Relaxed structures from a DFT study of Zn at the Σ5 (310)[001] symmetric tilt grain boundary in fcc Cu

They can include metastable forms and reference structures, such as a clean host or a free molecule. Learned potentials proposed many of the starting structures, and made any amorphous part.

A periodic cell (Cu159Zn), relaxed in r2SCAN with the first 24 atoms held:
160
Lattice="7.1513 5.6536 0 -7.1513 5.6536 0 0 0 23.2678" pbc="T T T"
Cu 0.894 0.896 0
Cu -4.469 4.713 0
Cu -0.894 4.713 0
Cu 2.682 4.714 0
Cu -2.682 6.549 0
Cu 0.894 6.549 0
Cu 4.47 6.549 0
Cu -0.894 10.367 0
Cu -2.681 3.13 1.147
Cu 0.894 3.131 1.147
Cu -2.682 8.784 1.147
Cu 0.894 8.784 1.147
Cu -0.894 1.404 1.563
Cu -4.469 7.059 1.563
Cu -0.894 7.058 1.563
Cu 2.682 7.058 1.563
Cu -0.894 1.404 21.704
Cu -4.469 7.059 21.704
Cu -0.894 7.058 21.704
Cu 2.682 7.058 21.704
Cu -2.681 3.13 22.12
Cu 0.894 3.131 22.12
Cu -2.682 8.784 22.12
Cu 0.894 8.784 22.12
Cu -6.257 5.357 2.098
Cu -2.681 5.357 2.098
Cu 0.894 5.357 2.098
Cu 4.47 5.357 2.098
Cu -4.468 3.697 2.704
Cu -0.893 3.697 2.704
Cu 2.682 3.697 2.704
Cu -0.893 9.351 2.704
Cu 0.894 1.957 3.289
Cu -2.681 7.61 3.289
Cu 0.894 7.61 3.289
Cu 4.47 7.61 3.289
Cu -4.468 5.935 3.827
Cu -0.893 5.935 3.827
Cu 2.683 5.935 3.826
Cu 6.259 5.934 3.826
Cu -2.681 4.244 4.389
Cu 0.895 4.243 4.388
Cu 4.471 4.244 4.386
Cu 0.896 9.897 4.388
Cu -0.892 2.545 4.97
Cu 2.684 2.546 4.969
Cu -0.891 8.199 4.969
Cu 2.685 8.199 4.97
Cu 0.895 0.846 5.535
Cu -2.68 6.499 5.535
Cu 0.896 6.499 5.535
Cu 4.471 6.498 5.535
Cu -4.466 4.812 6.09
Cu -0.892 4.812 6.09
Cu 2.685 4.812 6.088
Cu -0.891 10.466 6.088
Cu -2.679 3.112 6.657
Cu 0.895 3.113 6.655
Cu -2.679 8.768 6.652
Cu 0.898 8.767 6.654
Cu -0.892 1.414 7.236
Cu -4.466 7.069 7.235
Cu -0.89 7.069 7.235
Cu 2.687 7.067 7.236
Cu -6.255 5.376 7.796
Cu -2.678 5.377 7.8
Cu 0.898 5.377 7.796
Cu 4.473 5.375 7.799
Cu -4.464 3.7 8.339
Cu -0.891 3.7 8.339
Cu 2.686 3.702 8.335
Cu -0.889 9.355 8.335
Cu 0.895 1.961 8.917
Cu -2.677 7.623 8.916
Cu 0.901 7.615 8.916
Cu 4.473 7.61 8.924
Cu -4.471 5.955 9.523
Cu -0.882 5.955 9.523
Cu 2.684 5.954 9.528
Cu 6.262 5.953 9.528
Cu -2.677 4.243 10.063
Cu 0.897 4.256 10.059
Cu 4.474 4.258 10.067
Cu 0.9 9.91 10.059
Cu -0.887 2.524 10.485
Cu 2.672 2.536 10.481
Cu -0.876 8.191 10.481
Cu 2.683 8.178 10.485
Cu 0.895 0.952 11.634
Cu -4.471 4.755 11.632
Cu -0.881 4.755 11.632
Cu 2.681 4.768 11.632
Zn -2.676 6.616 11.631
Cu 0.901 6.605 11.631
Cu 4.473 6.602 11.631
Cu -0.884 10.423 11.632
Cu -0.886 2.523 12.783
Cu 2.675 2.536 12.786
Cu -0.875 8.191 12.787
Cu 2.685 8.178 12.782
Cu -2.676 4.243 13.201
Cu 0.898 4.255 13.204
Cu 4.475 4.258 13.197
Cu 0.901 9.91 13.205
Cu -4.471 5.954 13.743
Cu -0.882 5.954 13.743
Cu 2.685 5.952 13.738
Cu 6.263 5.952 13.739
Cu 0.897 1.961 14.348
Cu 0.903 7.615 14.349
Cu 4.475 7.611 14.342
Cu -2.676 7.623 14.35
Cu -4.464 3.7 14.928
Cu -0.89 3.7 14.928
Cu 2.686 3.701 14.931
Cu -0.889 9.356 14.932
Cu -6.253 5.376 15.47
Cu -2.677 5.378 15.465
Cu 0.9 5.376 15.469
Cu 4.474 5.375 15.467
Cu -0.891 1.413 16.03
Cu -4.465 7.068 16.031
Cu -0.889 7.068 16.031
Cu 2.688 7.067 16.03
Cu -2.678 3.113 16.609
Cu 0.897 3.113 16.611
Cu -2.678 8.768 16.614
Cu 0.899 8.767 16.611
Cu -4.466 4.813 17.177
Cu -0.892 4.812 17.177
Cu 2.685 4.812 17.179
Cu -0.891 10.466 17.179
Cu 0.897 0.846 17.73
Cu -2.678 6.499 17.73
Cu 0.898 6.499 17.73
Cu 4.473 6.498 17.731
Cu -0.892 2.545 18.297
Cu 2.684 2.545 18.297
Cu -0.891 8.199 18.297
Cu 2.685 8.199 18.297
Cu -2.68 4.244 18.878
Cu 0.895 4.244 18.878
Cu 4.471 4.244 18.88
Cu 0.896 9.898 18.879
Cu -4.468 5.935 19.441
Cu -0.892 5.934 19.44
Cu 2.683 5.935 19.441
Cu 6.259 5.935 19.441
Cu 0.895 1.957 19.977
Cu -2.68 7.611 19.977
Cu 0.896 7.611 19.977
Cu 4.471 7.611 19.977
Cu -4.469 3.697 20.564
Cu -0.894 3.697 20.563
Cu 2.682 3.697 20.563
Cu -0.893 9.351 20.564
Cu -6.256 5.358 21.169
Cu -2.68 5.358 21.168
Cu 0.895 5.359 21.168
Cu 4.471 5.358 21.169

A periodic cell (Cu159Zn), relaxed in r2SCAN with the first 24 atoms held:
160
Lattice="7.1513 5.6536 0 -7.1513 5.6536 0 0 0 23.2678" pbc="T T T"
Cu 0.894 0.896 0
Cu -4.469 4.713 0
Cu -0.894 4.713 0
Cu 2.682 4.714 0
Cu -2.682 6.549 0
Cu 0.894 6.549 0
Cu 4.47 6.549 0
Cu -0.894 10.367 0
Cu -2.681 3.13 1.147
Cu 0.894 3.131 1.147
Cu -2.682 8.784 1.147
Cu 0.894 8.784 1.147
Cu -0.894 1.404 1.563
Cu -4.469 7.059 1.563
Cu -0.894 7.058 1.563
Cu 2.682 7.058 1.563
Cu -0.894 1.404 21.704
Cu -4.469 7.059 21.704
Cu -0.894 7.058 21.704
Cu 2.682 7.058 21.704
Cu -2.681 3.13 22.12
Cu 0.894 3.131 22.12
Cu -2.682 8.784 22.12
Cu 0.894 8.784 22.12
Cu -6.257 5.357 2.096
Cu -2.681 5.357 2.099
Cu 0.893 5.357 2.099
Cu 4.469 5.357 2.097
Cu -4.468 3.697 2.704
Cu -0.893 3.696 2.705
Cu 2.682 3.697 2.704
Cu -0.893 9.35 2.703
Cu 0.894 1.956 3.288
Cu -2.681 7.61 3.289
Cu 0.894 7.61 3.288
Cu 4.47 7.61 3.288
Cu -4.468 5.933 3.825
Cu -0.893 5.934 3.828
Cu 2.683 5.933 3.825
Cu 6.259 5.933 3.824
Cu -2.68 4.241 4.389
Cu 0.894 4.241 4.389
Cu 4.471 4.243 4.386
Cu 0.895 9.896 4.386
Cu -0.892 2.542 4.97
Cu 2.684 2.543 4.968
Cu -0.891 8.198 4.967
Cu 2.684 8.197 4.968
Cu 0.895 0.843 5.533
Cu -2.68 6.497 5.535
Cu 0.896 6.497 5.534
Cu 4.472 6.496 5.532
Cu -4.465 4.809 6.087
Cu -0.891 4.806 6.091
Cu 2.684 4.809 6.087
Cu -0.891 10.465 6.088
Cu -2.681 3.107 6.657
Cu 0.898 3.107 6.657
Cu -2.679 8.767 6.651
Cu 0.897 8.767 6.651
Cu -0.89 1.412 7.237
Cu -4.467 7.064 7.232
Cu -0.89 7.064 7.229
Cu 2.687 7.064 7.232
Cu -6.251 5.378 7.796
Cu -2.68 5.369 7.797
Cu 0.899 5.369 7.797
Cu 4.47 5.378 7.796
Cu -4.467 3.699 8.338
Cu -0.89 3.69 8.339
Cu 2.688 3.699 8.338
Cu -0.889 9.357 8.335
Cu 0.904 1.958 8.928
Cu -2.681 7.612 8.907
Cu 0.902 7.613 8.906
Cu 4.467 7.612 8.928
Cu -0.889 5.935 9.514
Cu -4.455 5.956 9.531
Cu 2.675 5.956 9.531
Cu 6.261 5.961 9.527
Cu -2.681 4.248 10.068
Cu 0.901 4.248 10.068
Cu 4.469 4.274 10.058
Cu 0.904 9.93 10.058
Cu -0.89 2.527 10.487
Cu 2.698 2.528 10.487
Zn -0.887 8.167 10.505
Cu 2.673 8.182 10.487
Cu 0.905 0.956 11.631
Cu -4.468 4.763 11.634
Cu -0.889 4.763 11.632
Cu 2.691 4.762 11.634
Cu 4.465 6.608 11.629
Cu -0.889 10.435 11.637
Cu -2.693 6.585 11.68
Cu 0.914 6.585 11.681
Cu -0.889 2.526 12.783
Cu 2.687 2.533 12.785
Cu -0.89 8.193 12.813
Cu 2.688 8.187 12.785
Cu -2.676 4.254 13.2
Cu 0.899 4.254 13.199
Cu 4.475 4.261 13.206
Cu 0.899 9.915 13.207
Cu -4.464 5.957 13.737
Cu -0.89 5.954 13.739
Cu 2.685 5.956 13.737
Cu 6.261 5.956 13.744
Cu 0.9 1.963 14.342
Cu 4.475 7.617 14.343
Cu -2.681 7.618 14.351
Cu 0.904 7.618 14.35
Cu -4.464 3.704 14.931
Cu -0.889 3.701 14.928
Cu 2.684 3.704 14.93
Cu -0.89 9.363 14.941
Cu -6.25 5.381 15.469
Cu -2.677 5.378 15.467
Cu 0.898 5.378 15.466
Cu 4.471 5.381 15.469
Cu -0.89 1.415 16.031
Cu -4.467 7.07 16.032
Cu -0.89 7.071 16.03
Cu 2.687 7.069 16.032
Cu -2.678 3.114 16.61
Cu 0.897 3.114 16.61
Cu -2.68 8.77 16.613
Cu 0.899 8.77 16.613
Cu -4.466 4.814 17.179
Cu -0.891 4.814 17.176
Cu 2.683 4.814 17.179
Cu -0.891 10.47 17.181
Cu 0.897 0.847 17.732
Cu -2.679 6.501 17.73
Cu 0.897 6.501 17.73
Cu 4.473 6.5 17.732
Cu -0.892 2.546 18.297
Cu 2.683 2.546 18.298
Cu -0.892 8.2 18.298
Cu 2.684 8.2 18.298
Cu -2.68 4.245 18.878
Cu 0.895 4.245 18.878
Cu 4.471 4.245 18.879
Cu 0.896 9.899 18.879
Cu -4.468 5.936 19.441
Cu -0.893 5.936 19.44
Cu 2.682 5.936 19.441
Cu 6.259 5.936 19.443
Cu 0.895 1.958 19.978
Cu -2.68 7.612 19.977
Cu 0.895 7.612 19.977
Cu 4.471 7.612 19.978
Cu -4.469 3.698 20.564
Cu -0.894 3.697 20.563
Cu 2.682 3.698 20.564
Cu -0.894 9.351 20.564
Cu -6.255 5.358 21.169
Cu -2.68 5.358 21.168
Cu 0.895 5.359 21.168
Cu 4.47 5.358 21.169

A periodic cell (Cu159Zn), relaxed in r2SCAN with the first 24 atoms held:
160
Lattice="7.1513 5.6536 0 -7.1513 5.6536 0 0 0 23.2678" pbc="T T T"
Cu 0.894 0.896 0
Cu -4.469 4.713 0
Cu -0.894 4.713 0
Cu 2.682 4.714 0
Cu -2.682 6.549 0
Cu 0.894 6.549 0
Cu 4.47 6.549 0
Cu -0.894 10.367 0
Cu -2.681 3.13 1.147
Cu 0.894 3.131 1.147
Cu -2.682 8.784 1.147
Cu 0.894 8.784 1.147
Cu -0.894 1.404 1.563
Cu -4.469 7.059 1.563
Cu -0.894 7.058 1.563
Cu 2.682 7.058 1.563
Cu -0.894 1.404 21.704
Cu -4.469 7.059 21.704
Cu -0.894 7.058 21.704
Cu 2.682 7.058 21.704
Cu -2.681 3.13 22.12
Cu 0.894 3.131 22.12
Cu -2.682 8.784 22.12
Cu 0.894 8.784 22.12
Cu -6.257 5.357 2.097
Cu -2.681 5.357 2.098
Cu 0.894 5.357 2.098
Cu 4.47 5.357 2.098
Cu -4.469 3.697 2.704
Cu -0.893 3.697 2.703
Cu 2.682 3.697 2.704
Cu -0.893 9.351 2.704
Cu 0.894 1.957 3.287
Cu -2.681 7.61 3.289
Cu 0.894 7.61 3.289
Cu 4.47 7.61 3.288
Cu -4.467 5.935 3.825
Cu -0.893 5.934 3.827
Cu 2.682 5.934 3.826
Cu 6.259 5.934 3.825
Cu -2.68 4.243 4.388
Cu 0.894 4.243 4.388
Cu 4.471 4.244 4.388
Cu 0.895 9.897 4.388
Cu -0.892 2.545 4.967
Cu 2.685 2.545 4.968
Cu -0.891 8.199 4.97
Cu 2.684 8.198 4.968
Cu 0.896 0.846 5.531
Cu -2.679 6.497 5.536
Cu 0.894 6.497 5.535
Cu 4.47 6.5 5.532
Cu -4.465 4.811 6.087
Cu -0.891 4.809 6.091
Cu 2.684 4.811 6.088
Cu -0.891 10.467 6.087
Cu -2.68 3.112 6.655
Cu 0.897 3.111 6.655
Cu -2.679 8.766 6.654
Cu 0.896 8.766 6.654
Cu -0.89 1.419 7.229
Cu -4.465 7.067 7.234
Cu -0.891 7.064 7.236
Cu 2.684 7.067 7.234
Cu -6.251 5.379 7.791
Cu -2.679 5.373 7.801
Cu 0.898 5.373 7.801
Cu 4.47 5.379 7.791
Cu -4.465 3.7 8.335
Cu -0.89 3.698 8.341
Cu 2.686 3.7 8.335
Cu -0.889 9.35 8.331
Cu 0.902 1.963 8.923
Cu -2.677 7.61 8.918
Cu 0.897 7.61 8.917
Cu 4.469 7.617 8.923
Cu -0.89 5.948 9.528
Cu -4.465 5.956 9.529
Cu 2.686 5.956 9.529
Cu 6.262 5.962 9.499
Cu 4.473 4.253 10.048
Cu 0.9 9.908 10.047
Cu -2.682 4.252 10.069
Cu 0.902 4.253 10.069
Cu -0.889 2.527 10.485
Cu 2.695 2.532 10.484
Cu -0.888 8.173 10.482
Cu 2.675 8.185 10.484
Cu 0.93 0.982 11.635
Cu -4.473 4.766 11.632
Cu -0.889 4.763 11.632
Cu 2.695 4.767 11.632
Cu -2.679 6.599 11.631
Cu 0.899 6.6 11.631
Cu 4.443 6.634 11.631
Zn -0.888 10.459 11.632
Cu -0.888 2.527 12.783
Cu 2.699 2.533 12.783
Cu -0.889 8.172 12.785
Cu 2.678 8.185 12.782
Cu -2.68 4.251 13.195
Cu 0.903 4.252 13.194
Cu 4.474 4.255 13.216
Cu 0.902 9.907 13.217
Cu -0.89 5.946 13.738
Cu -4.464 5.955 13.737
Cu 2.686 5.954 13.737
Cu 6.263 5.961 13.766
Cu 0.905 1.964 14.342
Cu -2.675 7.611 14.348
Cu 0.899 7.61 14.347
Cu 4.471 7.616 14.342
Cu -4.465 3.699 14.931
Cu -0.889 3.698 14.927
Cu 2.686 3.7 14.931
Cu -0.89 9.351 14.935
Cu -6.249 5.379 15.474
Cu -2.678 5.373 15.464
Cu 0.899 5.373 15.464
Cu 4.471 5.38 15.474
Cu -0.889 1.418 16.036
Cu -4.464 7.067 16.032
Cu -0.889 7.063 16.03
Cu 2.685 7.066 16.031
Cu -2.678 3.111 16.611
Cu 0.899 3.112 16.611
Cu -2.678 8.767 16.612
Cu 0.898 8.766 16.612
Cu -4.466 4.811 17.18
Cu -0.891 4.81 17.176
Cu 2.683 4.812 17.18
Cu -0.891 10.467 17.18
Cu 0.898 0.846 17.734
Cu -2.677 6.498 17.73
Cu 0.897 6.498 17.73
Cu 4.472 6.499 17.734
Cu -0.892 2.545 18.3
Cu 2.684 2.545 18.299
Cu -0.892 8.199 18.296
Cu 2.683 8.198 18.298
Cu -2.679 4.243 18.878
Cu 0.895 4.243 18.878
Cu 4.471 4.244 18.879
Cu 0.896 9.897 18.879
Cu -4.467 5.934 19.441
Cu -0.892 5.934 19.44
Cu 2.682 5.934 19.442
Cu 6.259 5.934 19.442
Cu 0.896 1.957 19.979
Cu -2.68 7.611 19.977
Cu 0.895 7.611 19.977
Cu 4.471 7.611 19.978
Cu -4.469 3.697 20.563
Cu -0.894 3.697 20.564
Cu 2.682 3.697 20.564
Cu -0.894 9.35 20.564
Cu -6.256 5.358 21.169
Cu -2.68 5.358 21.168
Cu 0.895 5.358 21.168
Cu 4.471 5.358 21.169

A periodic cell (Cu159Zn), relaxed in r2SCAN with the first 24 atoms held:
160
Lattice="7.1513 5.6536 0 -7.1513 5.6536 0 0 0 23.2678" pbc="T T T"
Cu 0.894 0.896 0
Cu -4.469 4.713 0
Cu -0.894 4.713 0
Cu 2.682 4.714 0
Cu -2.682 6.549 0
Cu 0.894 6.549 0
Cu 4.47 6.549 0
Cu -0.894 10.367 0
Cu -2.681 3.13 1.147
Cu 0.894 3.131 1.147
Cu -2.682 8.784 1.147
Cu 0.894 8.784 1.147
Cu -0.894 1.404 1.563
Cu -4.469 7.059 1.563
Cu -0.894 7.058 1.563
Cu 2.682 7.058 1.563
Cu -0.894 1.404 21.704
Cu -4.469 7.059 21.704
Cu -0.894 7.058 21.704
Cu 2.682 7.058 21.704
Cu -2.681 3.13 22.12
Cu 0.894 3.131 22.12
Cu -2.682 8.784 22.12
Cu 0.894 8.784 22.12
Cu -6.256 5.357 2.098
Cu -2.682 5.357 2.098
Cu 0.894 5.357 2.098
Cu 4.47 5.356 2.097
Cu -4.469 3.696 2.704
Cu -0.893 3.696 2.705
Cu 2.683 3.696 2.705
Cu -0.893 9.35 2.704
Cu 0.895 1.955 3.288
Cu -2.681 7.609 3.289
Cu 0.894 7.609 3.288
Cu 4.47 7.609 3.287
Cu -4.468 5.933 3.827
Cu -0.893 5.933 3.827
Cu 2.683 5.933 3.826
Cu 6.259 5.933 3.825
Cu -2.681 4.241 4.388
Cu 0.895 4.241 4.388
Cu 4.471 4.241 4.388
Cu 0.895 9.895 4.388
Cu -0.891 2.543 4.969
Cu 2.685 2.542 4.97
Cu -0.892 8.196 4.97
Cu 2.684 8.197 4.968
Cu 0.896 0.842 5.534
Cu -2.68 6.495 5.536
Cu 0.895 6.496 5.534
Cu 4.471 6.497 5.529
Cu -4.466 4.808 6.089
Cu -0.891 4.808 6.09
Cu 2.685 4.809 6.089
Cu -0.891 10.463 6.089
Cu -2.679 3.108 6.654
Cu 0.896 3.109 6.654
Cu -2.679 8.761 6.657
Cu 0.897 8.763 6.653
Cu -0.892 1.411 7.234
Cu -4.465 7.063 7.237
Cu -0.891 7.064 7.237
Cu 2.687 7.065 7.233
Cu -6.253 5.373 7.795
Cu -2.678 5.369 7.799
Cu 0.896 5.372 7.796
Cu 4.473 5.379 7.792
Cu -4.464 3.696 8.338
Cu -0.891 3.696 8.339
Cu 2.683 3.695 8.338
Cu -0.886 9.35 8.337
Cu 0.894 1.96 8.915
Cu -2.678 7.599 8.929
Cu 0.901 7.614 8.915
Cu 4.473 7.613 8.925
Cu -4.469 5.949 9.526
Cu -0.886 5.95 9.526
Cu 2.671 5.96 9.528
Cu 6.275 5.96 9.528
Zn 4.474 4.249 10.103
Cu -2.678 4.254 10.07
Cu 0.893 4.25 10.061
Cu 0.904 9.905 10.06
Cu -0.89 2.527 10.49
Cu 2.664 2.514 10.49
Cu -0.867 8.17 10.489
Cu 2.685 8.181 10.489
Cu 0.901 0.96 11.648
Cu -4.469 4.769 11.633
Cu -0.885 4.769 11.633
Cu 2.66 4.777 11.643
Cu -2.678 6.604 11.633
Cu 0.895 6.611 11.643
Cu -0.862 10.433 11.644
Cu 4.473 6.616 11.674
Cu -0.886 2.534 12.785
Cu 2.688 2.538 12.787
Cu -0.887 8.191 12.786
Cu 2.685 8.187 12.784
Cu -2.677 4.258 13.195
Cu 0.893 4.257 13.212
Cu 4.476 4.268 13.197
Cu 0.906 9.911 13.212
Cu -4.463 5.961 13.735
Cu -0.892 5.96 13.736
Cu 2.683 5.961 13.744
Cu 6.265 5.961 13.745
Cu 0.901 1.966 14.346
Cu -2.676 7.623 14.343
Cu 0.898 7.62 14.346
Cu 4.475 7.62 14.343
Cu -4.462 3.705 14.93
Cu -0.893 3.705 14.93
Cu 2.687 3.708 14.93
Cu -0.891 9.361 14.93
Cu -6.251 5.382 15.468
Cu -2.677 5.383 15.463
Cu 0.896 5.382 15.468
Cu 4.474 5.383 15.467
Cu -0.89 1.419 16.032
Cu -4.464 7.073 16.029
Cu -0.891 7.073 16.029
Cu 2.686 7.072 16.031
Cu -2.678 3.117 16.611
Cu 0.898 3.118 16.61
Cu -2.678 8.772 16.611
Cu 0.897 8.771 16.61
Cu -4.466 4.816 17.177
Cu -0.893 4.816 17.177
Cu 2.684 4.817 17.178
Cu -0.891 10.47 17.177
Cu 0.898 0.849 17.73
Cu -2.679 6.503 17.73
Cu 0.896 6.503 17.73
Cu 4.473 6.502 17.731
Cu -0.892 2.548 18.298
Cu 2.684 2.548 18.297
Cu -0.892 8.202 18.297
Cu 2.684 8.202 18.297
Cu -2.68 4.246 18.878
Cu 0.895 4.246 18.878
Cu 4.471 4.246 18.878
Cu 0.896 9.9 18.878
Cu -4.468 5.937 19.44
Cu -0.893 5.936 19.441
Cu 2.683 5.937 19.441
Cu 6.259 5.936 19.441
Cu 0.896 1.959 19.978
Cu -2.681 7.613 19.977
Cu 0.895 7.612 19.977
Cu 4.471 7.613 19.977
Cu -4.469 3.698 20.564
Cu -0.894 3.698 20.564
Cu 2.682 3.698 20.564
Cu -0.894 9.352 20.564
Cu -6.256 5.359 21.168
Cu -2.681 5.359 21.168
Cu 0.895 5.359 21.168
Cu 4.471 5.359 21.168

A periodic cell (Cu159Zn), relaxed in r2SCAN with the first 24 atoms held:
160
Lattice="7.1513 5.6536 0 -7.1513 5.6536 0 0 0 23.2678" pbc="T T T"
Cu 0.894 0.896 0
Cu -4.469 4.713 0
Cu -0.894 4.713 0
Cu 2.682 4.714 0
Cu -2.682 6.549 0
Cu 0.894 6.549 0
Cu 4.47 6.549 0
Cu -0.894 10.367 0
Cu -2.681 3.13 1.147
Cu 0.894 3.131 1.147
Cu -2.682 8.784 1.147
Cu 0.894 8.784 1.147
Cu -0.894 1.404 1.563
Cu -4.469 7.059 1.563
Cu -0.894 7.058 1.563
Cu 2.682 7.058 1.563
Cu -0.894 1.404 21.704
Cu -4.469 7.059 21.704
Cu -0.894 7.058 21.704
Cu 2.682 7.058 21.704
Cu -2.681 3.13 22.12
Cu 0.894 3.131 22.12
Cu -2.682 8.784 22.12
Cu 0.894 8.784 22.12
Cu -6.257 5.357 2.097
Cu -2.681 5.357 2.098
Cu 0.894 5.357 2.099
Cu 4.47 5.357 2.097
Cu -4.468 3.696 2.704
Cu -0.893 3.696 2.706
Cu 2.682 3.696 2.704
Cu -0.893 9.351 2.702
Cu 0.894 1.955 3.289
Cu -2.681 7.61 3.288
Cu 0.894 7.61 3.288
Cu 4.471 7.609 3.289
Cu -4.468 5.933 3.826
Cu -0.893 5.933 3.827
Cu 2.683 5.933 3.826
Cu 6.259 5.933 3.826
Cu -2.68 4.241 4.389
Cu 0.895 4.241 4.389
Cu 4.471 4.243 4.385
Cu 0.895 9.896 4.385
Cu -0.891 2.541 4.972
Cu 2.683 2.543 4.968
Cu -0.892 8.199 4.966
Cu 2.686 8.196 4.968
Cu 0.896 0.842 5.536
Cu -2.68 6.497 5.533
Cu 0.896 6.497 5.533
Cu 4.471 6.496 5.536
Cu -4.467 4.808 6.087
Cu -0.89 4.807 6.09
Cu 2.685 4.808 6.087
Cu -0.89 10.465 6.089
Cu -2.68 3.106 6.658
Cu 0.897 3.107 6.659
Cu -2.68 8.768 6.651
Cu 0.898 8.768 6.65
Cu -0.89 1.408 7.24
Cu -4.464 7.066 7.235
Cu -0.89 7.07 7.227
Cu 2.683 7.066 7.235
Cu -6.248 5.374 7.8
Cu -2.686 5.37 7.794
Cu 0.905 5.371 7.794
Cu 4.468 5.375 7.799
Cu -4.464 3.698 8.341
Cu -0.889 3.686 8.339
Cu 2.684 3.698 8.341
Cu -0.889 9.361 8.337
Cu 0.905 1.952 8.929
Cu -2.68 7.63 8.913
Cu 0.899 7.632 8.913
Cu 4.466 7.606 8.929
Cu -4.454 5.954 9.532
Zn -0.889 5.958 9.549
Cu 2.674 5.954 9.531
Cu 6.261 5.953 9.526
Cu -2.683 4.231 10.075
Cu 0.904 4.231 10.074
Cu 4.47 4.266 10.069
Cu 0.902 9.92 10.07
Cu -0.89 2.515 10.491
Cu 2.702 2.523 10.492
Cu -0.891 8.207 10.493
Cu 2.67 8.177 10.492
Cu 0.907 0.952 11.633
Cu -0.888 4.748 11.649
Cu -4.461 4.768 11.636
Cu 2.683 4.767 11.636
Cu 4.463 6.606 11.632
Cu -0.89 10.437 11.636
Cu -2.68 6.607 11.689
Cu 0.9 6.607 11.692
Cu -0.888 2.521 12.787
Cu 2.683 2.533 12.787
Cu -0.889 8.195 12.788
Cu 2.692 8.189 12.787
Cu -2.677 4.255 13.207
Cu 0.901 4.255 13.207
Cu 4.474 4.258 13.2
Cu 0.9 9.912 13.199
Cu -4.466 5.957 13.739
Cu -0.89 5.96 13.739
Cu 2.686 5.957 13.738
Cu 6.261 5.953 13.745
Cu 0.899 1.963 14.347
Cu -2.678 7.619 14.344
Cu 0.9 7.62 14.343
Cu 4.475 7.617 14.347
Cu -4.466 3.704 14.931
Cu -0.89 3.703 14.929
Cu 2.686 3.704 14.932
Cu -0.89 9.357 14.933
Cu -6.252 5.379 15.467
Cu -2.677 5.381 15.468
Cu 0.898 5.381 15.468
Cu 4.473 5.379 15.467
Cu -0.89 1.416 16.031
Cu -4.466 7.07 16.031
Cu -0.89 7.071 16.03
Cu 2.685 7.07 16.03
Cu -2.679 3.116 16.611
Cu 0.897 3.116 16.611
Cu -2.678 8.768 16.611
Cu 0.898 8.768 16.611
Cu -4.467 4.814 17.179
Cu -0.892 4.814 17.177
Cu 2.684 4.814 17.178
Cu -0.892 10.468 17.179
Cu 0.897 0.847 17.73
Cu -2.679 6.5 17.731
Cu 0.897 6.5 17.731
Cu 4.472 6.501 17.73
Cu -0.892 2.546 18.297
Cu 2.683 2.546 18.298
Cu -0.892 8.2 18.298
Cu 2.684 8.2 18.297
Cu -2.68 4.245 18.878
Cu 0.895 4.245 18.878
Cu 4.471 4.245 18.878
Cu 0.896 9.899 18.878
Cu -4.469 5.936 19.441
Cu -0.893 5.935 19.441
Cu 2.683 5.936 19.441
Cu 6.259 5.936 19.441
Cu 0.895 1.958 19.978
Cu -2.68 7.612 19.977
Cu 0.896 7.612 19.977
Cu 4.471 7.612 19.977
Cu -4.469 3.697 20.563
Cu -0.894 3.697 20.564
Cu 2.682 3.698 20.563
Cu -0.894 9.351 20.564
Cu -6.256 5.358 21.168
Cu -2.681 5.358 21.168
Cu 0.895 5.359 21.168
Cu 4.471 5.358 21.168
